Relaxed structures from a DFT study of interstitial H in amorphous InGaZnO4 (cooled at 270 K/ps)

They can include metastable forms and reference structures, such as a clean host or a free molecule. Learned potentials proposed many of the starting structures, and made any amorphous part.

A periodic cell (24 Ga, 1 H, 24 In, 96 O and 24 Zn atoms, charge -1), relaxed in HSE06:
169
Lattice="12.9558 0 0 0 12.9558 0 0 0 12.9558" pbc="T T T"
Ga 10.225 5.557 0.317
O 10.039 7.32 0.272
Zn 4.721 11.922 0.321
O 4.096 4.024 0.366
O 4.668 6.649 0.379
O 10.547 1.913 0.535
Zn 4.409 2.074 0.647
Zn 7.52 3.636 0.778
Ga 2.069 10.511 0.816
In 6.804 6.766 0.997
O 5.836 10.465 0.993
O 11.718 4.767 1.144
O 7.899 12.763 1.087
Zn 12.588 12.757 1.218
O 2.519 1.332 1.265
O 9.177 4.403 1.377
O 9.705 9.778 1.367
O 1.571 4.053 1.547
O 0.512 11.081 1.475
In 0.568 5.85 1.614
O 12.641 7.84 1.595
O 4.932 0.315 1.668
O 6.29 2.528 1.792
Ga 10.667 3.308 1.754
Ga 4.115 5.252 1.799
Zn 9.082 7.961 1.867
In 11.711 10.073 1.916
O 12.644 1.518 2.035
Zn 9.086 11.504 2.049
Ga 6.669 0.701 2.132
Ga 1.259 2.376 2.16
O 3.134 10.035 2.196
O 10.935 12.138 2.338
O 2.827 6.49 2.361
O 5.914 5.314 2.487
Ga 6 10.189 2.808
Zn 3.398 0.569 2.938
Zn 3.572 8.213 2.861
O 5.511 8.44 3.068
Zn 11.266 0.823 3.323
Ga 5.717 3.434 3.341
O 7.718 10.734 3.289
O 10.533 2.639 3.441
O 3.949 3.976 3.436
O 9.948 7.333 3.439
O 0.415 5.995 3.725
In 11.989 7.488 3.706
O 12.286 9.527 3.813
O 7.163 0.565 3.879
O 1.648 2.113 3.938
Zn 6.02 6.766 3.924
Ga 3.176 10.743 3.943
O 4.952 11.326 3.906
Zn 2.33 5.768 4.122
O 2.277 12.314 4.077
O 4.551 1.651 4.285
O 7.192 3.293 4.417
O 2.979 9.089 4.692
Ga 3.109 2.801 4.848
O 4.29 6.584 4.887
Ga 8.267 11.249 4.937
Ga 8.144 1.682 5.059
Zn 11.198 3.137 5.148
O 7.498 6.554 5.055
In 5.518 12.942 5.242
O 9.289 12.86 5.175
O 12.023 0.877 5.269
In 9.227 7.704 5.347
In 1.158 0.544 5.388
O 9.325 9.866 5.5
O 2.417 4.482 5.602
In 8.182 4.66 5.565
Zn 12.364 9.626 5.669
Ga 4.069 8.184 5.842
O 11.436 7.758 5.855
O 9.402 2.795 5.967
O 6.999 11.597 6.238
Ga 10.801 12.833 6.236
O 12.191 4.253 6.312
O 9.824 5.746 6.293
O 2.557 1.735 6.355
O 6.909 1.373 6.489
Zn 3.989 5.473 6.461
O 5.455 9.198 6.452
O 11.487 11.201 6.722
Ga 1.004 4.483 6.844
Ga 11.609 6.128 6.817
O 4.274 12.328 6.794
O 0.898 9.498 6.903
O 3.321 7.186 7.24
O 0.466 6.232 7.267
O 8.568 8.188 7.424
O 1.022 12.613 7.437
O 7.436 4.543 7.499
In 9.901 9.876 7.506
Ga 6.784 8.527 7.581
O 4.891 4.401 7.693
In 7.833 12.755 7.71
O 9.912 0.62 7.776
In 1.517 7.881 7.93
In 4.841 10.727 7.937
Zn 10.416 2.547 7.962
In 3.065 0.575 8.05
In 6.361 2.653 8.059
Zn 9.032 5.639 8.128
O 1.866 3.792 8.273
O 5.873 7.13 8.297
In 0.109 10.733 8.321
O 12.305 2.175 8.527
O 11.52 9.262 8.622
O 10.877 6.368 8.723
Ga 0.127 0.577 8.798
Ga 6.239 5.404 8.814
O 3.406 9.441 8.773
O 8.989 11.271 8.833
O 4.427 1.983 8.906
O 6.54 9.871 8.858
O 9.733 3.912 9.097
O 7.009 0.883 9.222
In 3.687 3.948 9.338
In 4.183 7.62 9.469
O 4.008 12.058 9.523
O 12.035 12.199 9.551
O 1.671 1.028 9.749
O 6.439 3.772 9.829
O 7.951 6.056 9.762
O 2.076 7.196 9.801
Ga 11.041 7.946 9.775
In 10.094 12.827 9.82
In 0.808 3.047 9.911
Ga 10.968 4.937 10.005
Zn 8.087 9.877 10.021
H 8.211 6.91 10.146
O 4.73 5.697 10.168
O 1.054 10.536 10.166
O 12.711 4.752 10.292
In 5.268 0.625 10.4
O 9.449 8.509 10.474
In 3.037 10.412 10.651
O 10.6 1.618 10.826
O 2.313 4.45 10.826
Ga 1.032 6.029 10.767
O 12.399 7.322 10.834
In 8.145 4.165 10.924
O 4.426 8.824 11.339
Zn 12.661 11.241 11.369
O 10.009 4.928 11.552
O 9.073 12.597 11.646
O 3.977 1.482 11.789
O 5.955 12.223 11.781
O 0.84 2.509 11.983
Zn 5.098 5.161 11.988
O 7.774 10.039 11.951
In 2.051 0.716 12.058
O 7.891 2.477 12.145
Ga 9.334 1.419 12.21
Zn 12.046 1.742 12.214
O 0.067 12.91 12.269
Zn 9.764 9.111 12.368
Zn 5.953 9.396 12.36
O 11.686 9.922 12.396
Ga 7.592 11.832 12.437
O 6.97 5.118 12.529
In 0 8.268 12.55
O 2.921 11.654 12.505
O 1.392 6.412 12.589
Zn 3.175 7.622 12.638
O 1.934 9.109 12.592
Zn 2.171 3.898 12.67

A periodic cell (24 Ga, 24 In, 96 O and 24 Zn atoms), relaxed in r2SCAN:
168
Lattice="12.9558 0 0 0 12.9558 0 0 0 12.9558" pbc="T T T"
Zn 4.726 11.871 0.25
O 4.123 4.237 0.288
O 10.527 1.968 0.408
Zn 4.452 2.171 0.536
Ga 9.87 5.634 0.56
Zn 7.421 3.523 0.739
O 8.812 7.171 0.781
O 6.063 10.513 0.848
Ga 2.182 10.591 0.75
In 6.811 6.682 1.029
O 7.924 12.766 1.058
O 2.599 1.461 1.169
O 11.509 4.944 1.24
O 9.771 9.908 1.246
Zn 12.719 12.801 1.163
O 12.358 7.83 1.443
O 1.583 4.145 1.508
O 9.021 4.258 1.489
In 0.479 5.892 1.492
O 0.707 11.185 1.578
O 4.872 0.172 1.686
O 6.135 2.441 1.729
Ga 10.622 3.295 1.726
In 11.861 10.148 1.811
O 12.676 1.597 1.89
Ga 4.111 5.085 1.933
O 3.414 10.091 2.006
Zn 9.206 11.674 2.048
Ga 6.608 0.601 2.05
Ga 1.291 2.446 2.077
O 3.033 6.551 2.206
Zn 9.34 8.376 2.22
O 11.056 12.188 2.295
O 5.909 5.419 2.406
Zn 3.888 8.229 2.591
O 5.946 8.294 2.687
Ga 6.203 10.167 2.668
Zn 3.337 0.602 2.857
O 7.926 10.653 3.233
Zn 11.409 0.869 3.289
O 10.651 2.634 3.414
O 3.974 3.902 3.398
Ga 5.614 3.036 3.462
O 9.959 7.219 3.5
O 0.578 6.136 3.587
In 12.015 7.466 3.729
O 12.187 9.523 3.743
O 7.164 0.514 3.791
O 1.723 2.011 3.822
Ga 3.342 10.718 3.801
Zn 6.072 6.665 3.944
O 5.157 11.177 3.858
O 2.4 12.258 4.019
Zn 2.437 5.976 4.082
O 4.556 1.634 4.288
O 7.162 3.254 4.345
O 3.16 9.005 4.411
O 4.324 6.548 4.807
Ga 3.037 2.823 4.859
Ga 8.126 1.645 4.967
Ga 8.299 11.146 4.962
O 7.512 6.482 5.111
O 12.065 0.846 5.235
Zn 11.175 3.107 5.222
In 5.559 12.863 5.189
In 1.2 0.449 5.342
O 9.241 12.793 5.292
In 9.268 7.588 5.446
O 2.419 4.528 5.514
O 9.381 9.763 5.473
In 8.202 4.557 5.6
Zn 12.289 9.659 5.604
O 9.357 2.736 5.799
O 11.486 7.685 5.849
Ga 4.074 8.17 5.76
O 12.265 4.279 6.224
O 2.521 1.728 6.31
O 5.53 9.142 6.282
O 6.998 11.501 6.256
Ga 10.82 12.899 6.278
O 6.873 1.31 6.394
O 9.818 5.684 6.425
Zn 4.039 5.482 6.454
O 4.2 12.247 6.622
O 0.911 9.536 6.717
O 11.477 11.221 6.7
Ga 1.061 4.5 6.833
Ga 11.615 6.055 6.877
O 3.202 7.182 7.064
O 0.445 6.194 7.395
O 1.049 12.612 7.433
O 7.495 4.383 7.531
O 8.591 8.142 7.469
Ga 6.774 8.371 7.475
In 9.922 9.847 7.495
O 4.902 4.343 7.624
In 7.93 12.803 7.608
In 4.956 10.704 7.764
O 9.989 0.627 7.871
O 5.724 6.976 7.944
In 1.463 7.939 7.856
In 3.109 0.53 7.984
In 6.383 2.631 8.009
O 1.956 3.79 8.241
In 0.155 10.735 8.215
Zn 8.983 5.699 8.266
O 11.627 9.199 8.494
O 3.381 9.489 8.516
O 12.396 2.164 8.604
O 4.46 1.907 8.8
Zn 10.484 2.348 8.823
Ga 6.256 5.394 8.789
O 10.853 6.394 8.798
O 6.444 9.62 8.835
O 8.895 11.178 8.773
Ga 0.181 0.545 8.853
O 7.135 0.912 9.175
In 4.189 7.69 9.292
In 3.823 3.899 9.372
O 9.747 3.97 9.402
O 4.16 12.076 9.394
O 12.058 12.142 9.537
O 7.756 6.044 9.709
O 2.059 7.287 9.75
Ga 11.097 7.999 9.747
O 1.748 0.99 9.756
In 0.875 3.101 9.884
O 6.203 3.705 9.876
Zn 7.997 9.671 9.948
In 10.051 12.548 9.871
O 4.705 5.821 10.102
O 1.084 10.482 10.087
Ga 10.952 5.129 10.242
In 5.373 0.706 10.351
O 12.704 4.766 10.386
In 3.101 10.523 10.435
O 9.677 8.81 10.531
O 10.553 1.467 10.73
Ga 1.074 6.058 10.695
O 2.359 4.494 10.779
In 8.05 4.304 10.886
O 12.38 7.314 10.858
O 4.319 8.951 11.117
Zn 12.767 11.278 11.303
O 4.03 1.638 11.692
O 9.888 5.306 11.716
O 9.059 12.457 11.72
O 5.976 12.342 11.79
Zn 5.125 5.373 11.903
O 7.675 9.904 11.868
In 2.116 0.79 11.982
O 0.847 2.559 11.964
Ga 9.266 1.354 12.149
O 7.886 2.501 12.053
Zn 12.058 1.749 12.177
O 0.118 12.94 12.216
Zn 5.849 9.15 12.323
Zn 9.728 9.443 12.318
O 2.948 11.719 12.382
O 1.472 6.463 12.538
Zn 3.236 7.698 12.459
In 0.089 8.339 12.47
O 11.8 10.041 12.456
Ga 7.498 11.665 12.494
Zn 2.195 3.998 12.622
O 6.915 5.08 12.585
O 1.966 9.138 12.643
O 5.106 7.293 12.933
